Relaxed point defects in CdMg3Se4 (P-43m)

Each is one defect in a periodic cell, named by the atoms that it adds and removes. Nearby atoms may have rearranged, and its site needn't be the most stable one. Unless it was free, the lattice is the bulk crystal's, which may come from another functional.

One Se vacancy (Cd6Mg18Se23, charge -2), relaxed in r2SCAN+rVV10:
47
Lattice="-5.97 -5.97 5.97 -5.97 5.97 5.97 -5.97 0 -11.9401" pbc="T T T"
Mg -8.986 -0.143 -8.86
Se -7.609 1.534 -7.473
Se -10.373 -1.727 -7.308
Cd -5.946 0.016 -6.076
Cd -11.928 -0.061 -5.955
Mg -9.016 3.065 -5.978
Mg -8.942 -3.431 -5.584
Cd -11.917 -5.212 -5.213
Se -7.437 -1.522 -4.525
Se -10.414 1.521 -4.445
Mg -12.056 -3.244 -3.247
Mg -8.936 -0.06 -3.06
Mg -2.962 -0.018 -3.007
Mg -11.945 3.041 -3.02
Mg -14.978 0.02 -2.862
Se -10.425 -1.71 -1.724
Se -10.32 4.614 -1.741
Se -4.452 -1.559 -1.554
Se -7.5 1.496 -1.564
Se -13.391 1.537 -1.536
Se -16.521 -1.32 -1.311
Mg -8.914 -3.013 -0.069
Cd -11.908 -0.132 -0.138
Mg -8.986 3.056 -0.134
Cd -5.931 0.025 0.007
Se -10.396 1.503 1.405
Se -10.376 -4.457 1.481
Se -13.41 -1.559 1.501
Se -7.485 -1.528 1.503
Se -1.558 -1.527 1.513
Se -7.499 4.374 1.512
Se -4.44 1.516 1.618
Mg -14.916 0.379 2.527
Mg -8.96 0.009 2.948
Mg -11.956 2.94 2.913
Mg -11.909 -3.012 2.954
Mg -5.994 -3.01 3.043
Mg -5.911 3.079 3.105
Se -7.517 -4.49 4.426
Se -10.394 -1.547 4.445
Se -13.42 1.482 4.423
Se -7.479 1.502 4.437
Mg -8.91 -3.042 5.988
Cd -11.933 -0.008 6.001
Mg -8.937 2.972 5.984
Se -7.588 -1.465 7.531
Se -10.411 1.537 7.521

One Se vacancy (Cd6Mg18Se23, charge -1, atomic moments summing to 0.3 μB), relaxed in r2SCAN+rVV10:
47
Lattice="-5.97 -5.97 5.97 -5.97 5.97 5.97 -5.97 0 -11.9401" pbc="T T T"
Se -7.463 -1.444 -10.432
Mg -8.993 -0.119 -8.878
Se -7.573 1.511 -7.479
Se -10.393 -1.695 -7.343
Cd -11.949 -0.046 -5.951
Cd -5.963 -0.019 -6.028
Mg -9.016 3.042 -5.996
Mg -8.993 -3.329 -5.74
Cd -11.662 -5.317 -5.303
Se -7.486 -1.576 -4.506
Se -10.423 1.523 -4.443
Mg -12.032 -3.23 -3.211
Mg -8.948 -0.054 -3.047
Mg -2.938 0.009 -2.955
Mg -11.958 3.04 -3.014
Mg -5.962 2.968 -3.019
Mg -14.986 -0.011 -2.911
Se -10.436 -1.707 -1.718
Se -10.341 4.578 -1.693
Se -13.431 1.521 -1.551
Se -7.5 1.494 -1.563
Se -4.443 -1.542 -1.539
Se -16.509 -1.323 -1.317
Mg -8.942 -3.019 -0.06
Cd -11.899 -0.11 -0.14
Mg -8.955 3.049 -0.103
Cd -5.945 0.016 0.019
Se -10.394 1.504 1.408
Se -10.389 -4.469 1.504
Se -7.498 -1.552 1.508
Se -13.433 -1.54 1.477
Se -7.491 4.429 1.515
Se -4.462 1.529 1.623
Mg -14.951 0.237 2.633
Mg -8.951 0.012 2.949
Mg -11.917 2.955 2.928
Mg -6.008 -3.027 3.042
Mg -5.939 3.088 3.1
Se -10.409 -1.536 4.423
Se -13.459 1.5 4.376
Se -7.491 1.52 4.45
Se -7.46 -4.499 4.528
Mg -8.965 -3.03 5.97
Cd -11.936 0.011 5.959
Mg -8.912 3.021 6.003
Se -7.571 -1.519 7.518
Se -10.413 1.545 7.501

One Mg vacancy (Cd6Mg17Se24, charge -2), relaxed in r2SCAN+rVV10:
47
Lattice="-5.97 -5.97 5.97 -5.97 5.97 5.97 -5.97 0 -11.9401" pbc="T T T"
Mg -8.898 0.044 -8.882
Se -7.445 1.616 -7.584
Se -10.407 -1.519 -7.491
Cd -6.078 0.069 -6.057
Mg -8.902 2.929 -6.026
Cd -11.827 -5.901 -5.886
Mg -9.008 -3.04 -5.912
Cd -11.994 -0.078 -5.88
Se -7.496 -1.512 -4.45
Se -10.41 1.542 -4.452
Se -10.467 -4.353 -4.354
Se -13.421 -1.592 -4.372
Mg -5.999 -2.983 -3.001
Mg -14.856 -0.049 -3.02
Mg -9.022 -0.049 -2.952
Mg -2.984 0.015 -2.986
Mg -11.94 2.989 -2.985
Se -10.455 -1.595 -1.601
Se -7.502 -4.448 -1.524
Se -16.381 -1.515 -1.522
Se -4.448 -1.534 -1.53
Se -13.471 1.542 -1.518
Se -7.503 1.53 -1.537
Se -10.412 4.457 -1.523
Mg -9.02 -2.934 -0.055
Cd -11.883 -0.079 -0.095
Cd -5.977 0.012 0.009
Mg -8.971 2.99 -0.01
Se -10.417 -4.457 1.514
Se -13.471 -1.515 1.519
Se -7.501 -1.539 1.53
Se -1.524 -1.511 1.521
Se -10.426 1.524 1.522
Se -4.436 1.522 1.524
Se -7.489 4.438 1.528
Mg -14.981 0.046 2.912
Mg -11.948 -2.983 2.952
Mg -5.963 -2.984 3.016
Mg -8.955 0.011 2.984
Mg -5.941 2.987 3
Se -10.405 -1.543 4.437
Se -7.484 1.525 4.448
Se -7.492 -4.458 4.456
Mg -8.887 -2.936 6.026
Cd -11.929 0.009 5.957
Mg -8.938 2.991 5.981
Se -10.406 1.529 7.506

One Mg vacancy (Cd6Mg17Se24, charge -1, atomic moments summing to 0.6 μB), relaxed in r2SCAN+rVV10:
47
Lattice="-5.97 -5.97 5.97 -5.97 5.97 5.97 -5.97 0 -11.9401" pbc="T T T"
Se -7.492 -1.491 -10.407
Mg -8.913 0.083 -8.934
Se -10.378 -1.497 -7.509
Se -7.484 1.666 -7.544
Se -10.45 4.474 -7.454
Cd -6.01 0.107 -6.06
Mg -8.95 -3 -5.968
Mg -8.962 2.982 -5.967
Cd -11.89 -5.857 -5.884
Cd -11.974 -0.111 -5.886
Se -7.459 -1.496 -4.491
Se -10.431 -4.302 -4.387
Se -13.445 -1.646 -4.378
Se -10.43 1.512 -4.44
Mg -14.873 -0.076 -2.982
Mg -9.008 -0.079 -2.992
Mg -2.983 0.003 -2.985
Mg -11.941 2.997 -2.985
Mg -6.003 2.984 -3.004
Se -10.436 -1.651 -1.594
Se -7.532 1.501 -1.553
Se -7.47 -4.431 -1.521
Se -4.437 -1.544 -1.53
Se -13.449 1.512 -1.531
Se -10.412 4.476 -1.537
Cd -11.9 -0.11 -0.089
Mg -8.969 -2.967 -0.017
Cd -5.98 0.001 -0.011
Mg -8.97 2.987 -0.023
Se -10.413 -4.439 1.533
Se -13.496 -1.493 1.539
Se -7.485 -1.538 1.535
Se -10.419 1.493 1.489
Se -4.469 1.538 1.52
Se -7.499 4.428 1.528
Mg -11.938 2.984 2.945
Mg -5.938 -2.983 3.003
Mg -8.956 -0.003 2.985
Mg -14.965 0.087 2.958
Mg -5.972 2.983 3.024
Se -7.495 -4.438 4.437
Se -10.424 -1.542 4.432
Se -7.49 1.492 4.481
Mg -8.939 -2.967 5.988
Cd -11.926 0.002 5.977
Mg -8.938 2.988 5.993
Se -10.38 1.505 7.522

One interstitial Se atom (Cd6Mg18Se25, charge -2), loosely relaxed in r2SCAN+rVV10:
49
Lattice="-5.97 -5.97 5.97 -5.97 5.97 5.97 -5.97 0 -11.9401" pbc="T T T"
Mg -8.889 -0.04 -8.914
Se -7.454 1.687 -7.654
Se -10.418 -1.524 -7.456
Cd -5.734 0.29 -6.256
Cd -11.932 0.027 -5.951
Mg -8.895 2.961 -5.925
Mg -9.011 -2.903 -5.684
Se -10.759 -4.732 -4.782
Se -7.199 -1.141 -4.761
Se -13.391 -1.526 -4.403
Se -10.38 1.496 -4.403
Mg -3.101 -0.026 -3.121
Se -8.952 -2.979 -2.994
Mg -11.637 -2.918 -3.015
Mg -6.274 -2.914 -2.961
Mg -8.953 -0.231 -2.989
Mg -11.926 2.984 -2.958
Mg -5.99 2.984 -3.012
Mg -14.815 -0.027 -2.848
Se -4.523 -1.528 -1.568
Se -7.533 1.495 -1.566
Se -10.314 4.497 -1.646
Se -13.568 1.703 -1.429
Se -10.706 -1.148 -1.218
Mg -8.899 -2.904 -0.29
Cd -5.979 0.027 -0.019
Mg -9.017 2.961 -0.043
Cd -12.168 0.281 0.276
Se -10.313 -4.262 1.428
Se -7.495 -1.523 1.486
Se -4.385 1.462 1.521
Se -13.567 -1.471 1.644
Se -7.532 4.282 1.604
Se -10.458 1.684 1.682
Mg -9.024 -0.041 2.946
Mg -5.975 -2.994 2.987
Mg -14.929 0.315 2.984
Mg -5.973 2.827 2.988
Se -7.576 -4.518 4.308
Se -4.411 4.28 4.37
Se -10.312 -1.677 4.466
Se -7.562 1.461 4.454
Se -13.128 1.24 4.78
Cd -6.197 5.671 5.718
Mg -9.101 2.904 5.932
Mg -8.819 -3.064 6.012
Cd -11.72 -0.297 6.222
Se -7.605 4.293 7.474
Se -10.344 1.451 7.638

One interstitial Se atom (Cd6Mg18Se25, charge -1, atomic moments summing to 0.6 μB), loosely relaxed in r2SCAN+rVV10:
49
Lattice="-5.97 -5.97 5.97 -5.97 5.97 5.97 -5.97 0 -11.9401" pbc="T T T"
Mg -8.893 -0.041 -8.951
Se -7.465 1.584 -7.561
Se -10.414 -1.517 -7.493
Cd -5.802 0.126 -6.137
Cd -11.92 0.031 -5.985
Mg -8.905 2.966 -5.929
Mg -9.064 -2.91 -5.769
Se -10.652 -4.74 -4.785
Se -7.292 -1.327 -4.626
Se -13.417 -1.513 -4.447
Se -10.381 1.493 -4.42
Mg -3.025 -0.02 -3.102
Mg -11.856 -2.989 -3.042
Mg -11.918 2.97 -2.975
Mg -6.113 -2.909 -2.92
Mg -8.982 -0.137 -2.943
Mg -14.84 -0.016 -2.902
Se -9.367 -2.838 -2.753
Se -7.488 1.501 -1.569
Se -10.339 4.455 -1.608
Se -4.436 -1.511 -1.548
Se -13.57 1.688 -1.464
Se -10.68 -1.054 -1.112
Mg -8.924 -2.912 -0.153
Mg -8.96 2.961 -0.05
Cd -5.95 0.012 -0.03
Cd -12.267 0.37 0.37
Se -10.348 -4.343 1.448
Se -7.458 -1.53 1.489
Se -4.371 1.466 1.494
Se -7.483 4.345 1.536
Se -13.572 -1.483 1.653
Se -10.401 1.669 1.655
Mg -8.97 -0.04 2.937
Mg -5.96 2.853 2.93
Mg -11.936 -2.984 2.952
Mg -5.947 -3.005 2.969
Mg -14.992 0.245 3.016
Se -7.513 -4.513 4.331
Se -4.37 4.263 4.325
Se -10.295 -1.659 4.42
Se -7.523 1.486 4.421
Se -13.187 1.324 4.633
Cd -6.106 5.656 5.686
Mg -9.019 2.92 5.938
Mg -8.833 -3.063 5.975
Cd -11.729 -0.221 6.083
Se -7.539 4.332 7.466
Se -10.348 1.465 7.567

One interstitial Mg atom (Cd6Mg19Se24, charge +2), loosely relaxed in r2SCAN+rVV10:
49
Lattice="-5.97 -5.97 5.97 -5.97 5.97 5.97 -5.97 0 -11.9401" pbc="T T T"
Se -7.451 1.48 -7.527
Mg -8.939 -2.77 -5.963
Mg -8.942 2.769 -5.959
Cd -5.935 0.016 -5.925
Se -10.35 -4.492 -4.481
Se -13.417 -1.572 -4.49
Se -7.461 -1.487 -4.398
Se -10.439 1.483 -4.392
Se -13.491 4.399 -4.395
Mg -11.954 -2.972 -2.966
Mg -3.009 0.025 -2.996
Mg -11.905 3.004 -2.984
Mg -5.951 -2.956 -2.945
Mg -8.914 0.021 -2.943
Se -10.362 -1.579 -1.558
Se -7.463 -4.407 -1.484
Se -16.306 -1.485 -1.474
Se -4.438 -1.482 -1.52
Se -13.495 1.476 -1.467
Se -7.494 1.575 -1.512
Se -10.433 4.4 -1.462
Mg -8.906 -2.965 0.049
Mg -14.909 0.003 0.015
Cd -11.677 -0.013 0.024
Cd -5.958 0.036 0.007
Cd -0.226 -0.007 -0.006
Mg -8.907 3.004 0.059
Se -10.417 -4.391 1.529
Se -13.511 -1.486 1.494
Se -7.476 -1.48 1.538
Se -4.429 1.577 1.532
Se -10.373 1.568 1.585
Se -7.472 4.49 1.559
Mg -11.898 -2.993 3.04
Mg -5.967 -2.96 2.962
Mg -8.903 0.028 3.015
Mg -3.006 0.022 2.958
Mg -5.988 2.983 2.955
Mg -14.917 -0.002 3.216
Se -7.512 -4.403 4.406
Se -10.406 -1.485 4.427
Se -4.452 -1.493 4.413
Se -7.467 1.579 4.463
Mg -8.978 -2.969 5.935
Cd -5.972 0.013 5.94
Mg -8.977 3.008 5.942
Cd -11.918 0.003 5.979
Se -10.413 1.562 7.481
Mg -8.927 -0.003 8.749

One interstitial Mg atom (Cd6Mg19Se24, charge +1, atomic moments summing to 0.5 μB), relaxed in r2SCAN+rVV10:
49
Lattice="-5.97 -5.97 5.97 -5.97 5.97 5.97 -5.97 0 -11.9401" pbc="T T T"
Se -7.442 1.476 -7.54
Mg -8.941 -2.738 -5.959
Mg -8.94 2.751 -5.961
Cd -5.934 0.024 -5.938
Se -10.282 -4.416 -4.422
Se -7.444 -1.463 -4.394
Se -10.441 1.48 -4.38
Se -13.498 4.395 -4.403
Mg -11.93 -2.954 -2.962
Mg -5.953 -2.964 -2.953
Mg -3.006 0.03 -3.001
Mg -11.925 3.015 -2.986
Mg -8.92 0.013 -2.931
Mg -5.944 2.977 -2.94
Se -7.449 -4.411 -1.465
Se -16.238 -1.552 -1.549
Se -10.353 -1.575 -1.545
Se -4.436 -1.488 -1.532
Se -13.565 1.545 -1.519
Se -7.487 1.563 -1.501
Se -10.432 4.393 -1.449
Mg -8.906 -2.956 0.046
Mg -14.92 -0.004 0.01
Cd -11.766 0.005 0.019
Cd -5.954 0.015 0.005
Cd -0.141 0.006 -0.002
Mg -8.914 2.988 0.063
Se -10.414 -4.39 1.524
Se -7.473 -1.483 1.549
Se -4.43 1.562 1.52
Se -13.578 -1.542 1.559
Se -10.365 1.57 1.602
Se -7.479 4.474 1.56
Mg -2.995 0.013 2.949
Mg -5.965 -2.966 2.974
Mg -8.907 0.031 3.021
Mg -5.972 2.977 2.958
Mg -14.924 0.006 3.231
Se -7.525 -4.399 4.389
Se -10.404 -1.498 4.427
Se -4.467 -1.467 4.412
Se -7.471 1.58 4.467
Mg -8.971 -2.982 5.93
Mg -8.976 3.013 5.95
Cd -11.922 -0.022 5.979
Cd -5.973 0.025 5.954
Se -7.446 -1.576 7.435
Se -10.431 1.558 7.462
Mg -8.924 0.002 8.73

One interstitial Cd atom (Cd7Mg18Se24, charge +1, atomic moments summing to 0.6 μB), relaxed in r2SCAN+rVV10:
49
Lattice="-5.97 -5.97 5.97 -5.97 5.97 5.97 -5.97 0 -11.9401" pbc="T T T"
Se -7.533 1.541 -7.529
Mg -8.984 -2.962 -6.068
Cd -5.852 0.132 -6.11
Mg -8.974 2.978 -5.981
Se -10.521 -4.561 -4.551
Se -7.398 -1.418 -4.542
Se -10.43 1.536 -4.459
Mg -12.043 -2.966 -3.016
Cd -8.956 -2.999 -2.986
Mg -14.922 -0.002 -2.979
Mg -2.992 -0.002 -2.992
Mg -8.957 0.102 -2.985
Mg -11.948 2.982 -3.002
Mg -5.967 2.981 -2.969
Se -4.423 -1.506 -1.499
Se -13.481 1.547 -1.541
Se -7.484 1.536 -1.511
Se -10.407 4.396 -1.53
Se -10.515 -1.421 -1.43
Cd -5.953 0.013 0.007
Mg -8.939 2.978 0.012
Mg -8.931 -2.96 0.099
Cd -12.06 0.135 0.138
Se -10.404 -4.423 1.54
Se -13.476 -1.572 1.529
Se -1.561 -1.555 1.545
Se -7.47 -1.495 1.542
Se -4.437 1.536 1.515
Se -10.382 1.542 1.561
Se -7.516 4.408 1.567
Mg -5.973 -2.985 2.984
Mg -14.927 -0.108 2.985
Mg -8.935 0.001 3.01
Mg -3.007 0.001 2.96
Mg -5.972 2.945 2.984
Mg -11.845 3.003 3.015
Se -7.516 -4.437 4.406
Se -10.38 -1.557 4.422
Se -4.472 -1.498 4.425
Se -4.425 4.405 4.401
Se -7.506 1.537 4.456
Se -13.366 1.409 4.553
Cd -6.111 5.812 5.819
Mg -8.946 -3.005 5.961
Cd -5.985 0.013 5.958
Mg -8.968 2.965 5.981
Cd -11.799 -0.158 6.116
Se -7.519 -1.503 7.466
Se -10.398 1.533 7.535

Se in place of one Mg atom (Cd6Mg17Se25, charge -2), relaxed in r2SCAN+rVV10:
48
Lattice="-5.97 -5.97 5.97 -5.97 5.97 5.97 -5.97 0 -11.9401" pbc="T T T"
Mg -8.899 -0.02 -8.952
Se -10.293 -1.629 -7.521
Se -7.518 1.443 -7.446
Se -10.47 4.457 -7.417
Cd -11.518 0.257 -6.217
Cd -5.932 -0.019 -6.003
Mg -8.862 3.01 -6.01
Mg -8.913 -3.126 -5.898
Cd -11.833 -5.878 -5.816
Se -7.433 -1.569 -4.447
Se -4.416 1.473 -4.403
Se -10.262 1.593 -4.379
Se -13.428 4.404 -4.435
Se -10.373 -4.396 -4.317
Se -13.445 -2.46 -3.53
Mg -11.929 2.941 -2.962
Mg -5.989 2.936 -2.994
Mg -14.792 -0.214 -2.947
Mg -8.951 -0.123 -2.937
Mg -2.977 -0.021 -2.895
Se -10.381 -1.647 -1.569
Se -7.461 -4.472 -1.494
Se -4.436 -1.591 -1.458
Se -13.405 1.442 -1.512
Se -7.498 1.473 -1.514
Se -10.356 4.394 -1.528
Cd -11.764 -0.094 -0.068
Mg -8.977 -2.992 -0.008
Cd -6.025 -0.079 0.036
Mg -8.93 2.947 0.03
Se -13.391 -1.515 1.517
Se -7.508 4.488 1.516
Se -7.53 -1.585 1.602
Se -4.528 1.437 1.559
Se -10.368 1.487 1.577
Mg -14.899 0.001 2.942
Mg -5.941 3.067 2.945
Mg -11.922 2.944 3.004
Mg -6.018 -3.02 3.087
Mg -8.957 -0.059 3.096
Se -7.479 1.641 4.351
Se -10.451 -1.643 4.485
Se -7.525 -4.466 4.563
Cd -11.862 0.016 5.988
Mg -8.943 2.897 6.066
Mg -8.879 -2.999 6.206
Se -7.749 -0.698 6.683
Se -10.44 1.505 7.64

Se in place of one Mg atom (Cd6Mg17Se25, charge -4), loosely relaxed in r2SCAN+rVV10:
48
Lattice="-5.97 -5.97 5.97 -5.97 5.97 5.97 -5.97 0 -11.9401" pbc="T T T"
Mg -8.641 0.468 -9.126
Se -10.298 -1.451 -7.609
Se -7.558 1.182 -6.945
Mg -8.895 -2.986 -6.05
Mg -8.942 2.98 -5.997
Cd -5.869 -0.228 -5.738
Cd -12.237 -5.333 -5.42
Se -9.959 -4.572 -4.498
Se -10.407 1.554 -4.386
Se -7.475 -1.709 -4.29
Se -4.347 1.378 -4.328
Se -13.329 -3.364 -3.975
Mg -9.078 -0.16 -2.99
Mg -5.988 2.819 -3.011
Mg -11.946 3.028 -3.009
Mg -2.927 -0.186 -2.875
Se -10.517 -1.687 -1.598
Se -7.545 1.365 -1.584
Se -13.372 1.508 -1.556
Se -16.373 -1.473 -1.489
Se -10.339 4.351 -1.482
Se -7.5 -4.504 -1.416
Se -4.357 -1.77 -1.418
Cd -11.868 -0.119 -0.064
Mg -9.093 -3.024 -0.022
Cd -6.038 -0.219 -0.049
Mg -8.899 2.85 0.006
Se -4.597 1.443 1.289
Se -7.488 4.426 1.439
Se -13.379 -1.622 1.542
Se -7.665 -1.554 1.54
Se -10.417 1.462 1.542
Mg -5.732 3.117 2.803
Mg -14.798 -0.111 3.016
Mg -6.105 -2.827 3.12
Mg -8.94 0.017 3.117
Mg -11.916 2.847 3.085
Se -7.319 1.717 4.116
Se -7.583 -4.437 4.368
Se -10.54 -1.584 4.373
Cd -5.786 0.127 5.786
Cd -11.839 0.032 6.036
Mg -8.856 -2.852 6.065
Mg -8.762 2.494 6.115
Se -8.186 -0.287 6.627
Se -7.523 4.386 7.468
Se -10.646 1.677 7.689
Mg -8.993 0.021 8.983

Se in place of one Mg atom (Cd6Mg17Se25, charge +1, atomic moments summing to 0.6 μB), relaxed in r2SCAN+rVV10:
48
Lattice="-5.97 -5.97 5.97 -5.97 5.97 5.97 -5.97 0 -11.9401" pbc="T T T"
Se -7.554 1.427 -7.394
Mg -8.902 -2.911 -5.989
Cd -11.837 0.089 -6.047
Cd -5.861 -0.051 -5.857
Mg -8.971 3.065 -5.907
Se -10.34 -4.523 -4.511
Se -13.443 4.439 -4.453
Se -7.496 -1.511 -4.408
Se -10.391 1.547 -4.426
Se -12.269 -3.281 -3.274
Mg -5.963 -2.987 -2.958
Mg -8.965 0.003 -2.958
Mg -2.978 0.009 -2.97
Mg -11.944 2.987 -2.974
Mg -6.001 2.996 -2.954
Mg -14.943 0.063 -2.922
Se -7.489 -4.416 -1.484
Se -10.437 -1.532 -1.524
Se -4.43 -1.52 -1.523
Se -13.452 1.541 -1.493
Se -7.514 1.528 -1.506
Se -10.416 4.431 -1.509
Mg -8.967 -2.97 0.018
Cd -11.915 0.004 0.021
Cd -5.968 -0.003 -0.009
Mg -8.952 2.98 0.029
Se -7.498 -1.511 1.525
Se -10.414 1.535 1.548
Se -4.432 1.536 1.518
Se -7.503 4.459 1.533
Se -10.406 -4.403 1.575
Se -13.469 -1.486 1.557
Mg -5.974 -2.986 2.95
Mg -3.015 -0.04 2.922
Mg -8.955 -0.001 2.985
Mg -5.983 2.979 2.954
Mg -14.879 -0.013 3.094
Se -7.473 -4.43 4.441
Se -10.427 -1.509 4.438
Se -4.436 -1.541 4.423
Se -7.495 1.533 4.437
Se -4.417 4.411 4.406
Mg -8.999 -3.01 5.911
Cd -5.987 5.908 5.893
Cd -11.932 0.003 5.99
Mg -8.947 2.991 5.962
Se -7.548 -1.421 7.398
Se -10.387 1.532 7.497

Se in place of one Mg atom (Cd6Mg17Se25, charge -1, atomic moments summing to 0.6 μB), relaxed in r2SCAN+rVV10:
48
Lattice="-5.97 -5.97 5.97 -5.97 5.97 5.97 -5.97 0 -11.9401" pbc="T T T"
Se -7.65 1.229 -7.184
Cd -11.725 0.104 -6.093
Mg -8.951 -2.984 -5.934
Mg -8.924 3.024 -5.908
Cd -5.816 -0.109 -5.846
Se -13.409 4.46 -4.473
Se -10.399 -4.384 -4.397
Se -7.472 -1.551 -4.388
Se -10.387 1.571 -4.383
Se -13.077 -3.228 -3.274
Mg -2.951 0.007 -2.952
Mg -14.89 0.06 -2.968
Mg -8.982 -0.047 -2.924
Mg -11.959 2.997 -2.95
Se -10.405 -1.587 -1.571
Se -16.315 -1.545 -1.557
Se -7.469 -4.452 -1.478
Se -4.424 -1.536 -1.519
Se -13.433 1.531 -1.474
Se -7.489 1.53 -1.545
Se -10.352 4.425 -1.536
Cd -11.8 -0.058 -0.058
Mg -8.976 -2.932 -0.033
Cd -17.761 0.034 0.039
Cd -6.02 -0.042 -0.026
Mg -8.92 2.968 0.012
Se -13.432 -1.465 1.532
Se -4.527 1.507 1.5
Se -7.486 4.471 1.52
Se -10.359 -4.425 1.57
Se -7.508 -1.535 1.553
Se -10.382 1.534 1.55
Mg -2.929 0.068 2.895
Mg -11.954 -2.975 2.961
Mg -5.986 -2.979 3.009
Mg -8.942 -0.002 3.018
Mg -14.916 0.061 2.976
Mg -11.931 2.952 3.016
Mg -5.964 3.021 2.97
Se -10.409 -1.568 4.425
Se -4.374 -1.548 4.369
Se -7.473 1.57 4.428
Se -7.451 -4.474 4.479
Mg -8.943 -3.051 6.003
Cd -11.875 -0.01 5.964
Mg -8.925 2.994 5.992
Se -7.658 -1.199 7.148
Se -10.415 1.566 7.514

Se in place of one Mg atom (Cd6Mg17Se25, charge -3, atomic moments summing to 0.6 μB), loosely relaxed in r2SCAN+rVV10:
48
Lattice="-5.97 -5.97 5.97 -5.97 5.97 5.97 -5.97 0 -11.9401" pbc="T T T"
Se -7.484 -1.514 -10.412
Se -7.649 1.11 -7.019
Mg -8.84 -2.973 -6.073
Cd -11.773 0.108 -6.11
Mg -8.941 3.021 -6.058
Cd -5.78 -0.175 -5.852
Cd -12.188 -5.282 -5.309
Se -9.966 -4.415 -4.42
Se -7.405 -1.634 -4.378
Se -10.377 1.57 -4.441
Se -13.415 -3.468 -3.661
Mg -5.99 2.867 -3.053
Mg -9.043 -0.146 -3.044
Mg -14.923 -0.015 -2.963
Mg -11.917 3.006 -3.029
Mg -2.931 -0.081 -2.917
Se -10.482 -1.673 -1.657
Se -7.566 1.426 -1.627
Se -13.351 1.503 -1.578
Se -10.295 4.373 -1.559
Se -4.443 -1.602 -1.494
Se -16.416 -1.422 -1.464
Mg -9.042 -3.006 -0.097
Cd -11.785 -0.09 -0.106
Cd -6.148 -0.146 -0.06
Mg -8.895 2.897 -0.003
Se -4.727 1.425 1.424
Se -13.357 -1.589 1.456
Se -7.637 -1.595 1.543
Se -10.369 1.467 1.541
Se -7.492 4.446 1.481
Se -10.309 -4.52 1.574
Mg -14.753 -0.072 2.945
Mg -2.901 0.249 2.871
Mg -11.914 2.869 3.026
Mg -5.874 3.106 2.965
Mg -6.056 -2.935 3.051
Mg -8.96 -0.043 3.112
Se -4.384 -1.51 4.341
Se -7.468 1.669 4.315
Se -10.502 -1.655 4.406
Se -7.529 -4.454 4.452
Se -13.401 1.455 4.527
Cd -11.801 -0.023 6.019
Mg -8.901 2.927 6.024
Mg -8.946 -3.072 6.149
Se -7.993 -0.796 6.807
Se -10.485 1.636 7.581

Mg in place of one Se atom (Cd6Mg19Se23, charge +4), loosely relaxed in r2SCAN+rVV10:
48
Lattice="-5.97 -5.97 5.97 -5.97 5.97 5.97 -5.97 0 -11.9401" pbc="T T T"
Se -7.458 -1.335 -10.291
Se -7.474 1.406 -7.628
Se -10.486 -1.81 -7.229
Mg -8.449 -2.83 -6.178
Cd -5.701 0.023 -6.047
Cd -11.952 -0.084 -5.86
Mg -8.998 2.778 -5.929
Se -7.296 -1.433 -4.495
Se -10.411 1.432 -4.403
Mg -8.807 0.024 -3.004
Mg -2.918 -0.002 -2.975
Mg -11.829 2.989 -3.001
Mg -12.62 -2.14 -1.978
Se -7.457 -4.368 -1.685
Se -16.202 -1.65 -1.615
Se -10.245 -1.567 -1.619
Se -13.303 1.377 -1.602
Se -7.368 1.581 -1.571
Se -10.245 4.44 -1.638
Se -4.31 -1.522 -1.515
Cd -5.945 -0.07 -0.097
Mg -8.82 -2.961 -0.019
Cd -11.483 0.129 -0.011
Mg -8.762 3.066 -0.011
Se -13.267 -1.612 1.151
Se -10.222 -4.446 1.474
Se -4.337 1.438 1.522
Se -10.19 1.665 1.547
Se -7.404 -1.507 1.561
Mg -1.628 1.54 1.595
Se -7.326 4.517 1.567
Mg -11.845 -3.056 2.809
Mg -6.013 -3.038 3.031
Mg -8.82 0.072 2.989
Mg -5.926 2.897 2.951
Mg -11.786 3.043 2.955
Mg -14.363 -0.38 3.093
Mg -3.325 -0.207 3.244
Se -10.538 -1.361 4.241
Se -7.385 1.532 4.56
Se -7.526 -4.391 4.713
Cd -6.189 5.449 5.478
Mg -9.331 -2.754 5.856
Cd -11.945 0.143 5.919
Mg -8.904 3.019 6.02
Se -7.551 -1.707 7.544
Se -10.42 1.604 7.496
Mg -9.007 0.078 8.858

Mg in place of one Se atom (Cd6Mg19Se23, charge -2), relaxed in r2SCAN+rVV10:
48
Lattice="-5.97 -5.97 5.97 -5.97 5.97 5.97 -5.97 0 -11.9401" pbc="T T T"
Se -7.667 -1.656 -10.211
Mg -5.996 0.05 -9.361
Se -7.494 1.551 -7.608
Se -10.454 -1.539 -7.412
Cd -5.928 0.077 -6.007
Mg -8.944 3.055 -6.035
Cd -11.09 -5.064 -5.911
Mg -8.951 -3.187 -5.89
Se -7.419 -1.488 -4.538
Se -10.343 1.514 -4.518
Se -13.318 -1.665 -4.383
Mg -11.384 -3.16 -3.231
Mg -8.885 0.001 -3.056
Mg -5.975 -2.968 -3.019
Mg -2.995 0.059 -3.027
Mg -11.91 2.831 -3.007
Mg -14.864 -0.126 -2.932
Se -10.424 4.525 -1.707
Se -4.436 -1.507 -1.551
Se -13.363 1.431 -1.56
Se -7.486 1.582 -1.586
Se -10.323 -1.47 -1.536
Mg -8.871 -2.967 -0.057
Mg -9.019 3.024 -0.107
Cd -11.912 -0.055 0.025
Cd -5.977 0.036 -0.044
Se -10.405 -4.334 1.493
Se -7.429 -1.519 1.529
Se -10.373 1.548 1.508
Se -4.486 1.587 1.485
Se -7.562 4.43 1.474
Se -13.597 -1.377 1.556
Mg -15.055 0.811 2.512
Mg -11.982 -2.858 2.923
Mg -5.944 -3.05 3.044
Mg -8.929 0.002 2.967
Mg -3.194 0.016 3.042
Mg -5.997 3.033 2.988
Se -7.488 -4.51 4.421
Se -10.364 -1.538 4.44
Se -13.387 1.519 4.44
Se -7.518 1.544 4.455
Se -4.506 4.444 4.453
Mg -8.845 -3.024 5.942
Cd -11.902 -0.006 5.989
Cd -6.021 -0.01 6.006
Mg -8.993 2.984 5.985
Se -10.351 1.464 7.543
